Relaxed crystal structures

CdZn2 (Fm-3m), relaxed in r2SCAN:
{"group": "Fm-3m", "cell": {"a": 6.199}, "sites": [["Cd", "4a", 0, 0, 0], ["Zn", "8c", 0.25, 0.25, 0.25]]}

AgCd2 (Fm-3m), relaxed in r2SCAN:
{"group": "Fm-3m", "cell": {"a": 6.511}, "sites": [["Ag", "4a", 0, 0, 0], ["Cd", "8c", 0.25, 0.25, 0.25]]}

PtAl2 (Fm-3m), relaxed in r2SCANh:
{"group": "Fm-3m", "cell": {"a": 5.893}, "sites": [["Pt", "4a", 0, 0, 0], ["Al", "8c", 0.25, 0.25, 0.25]]}
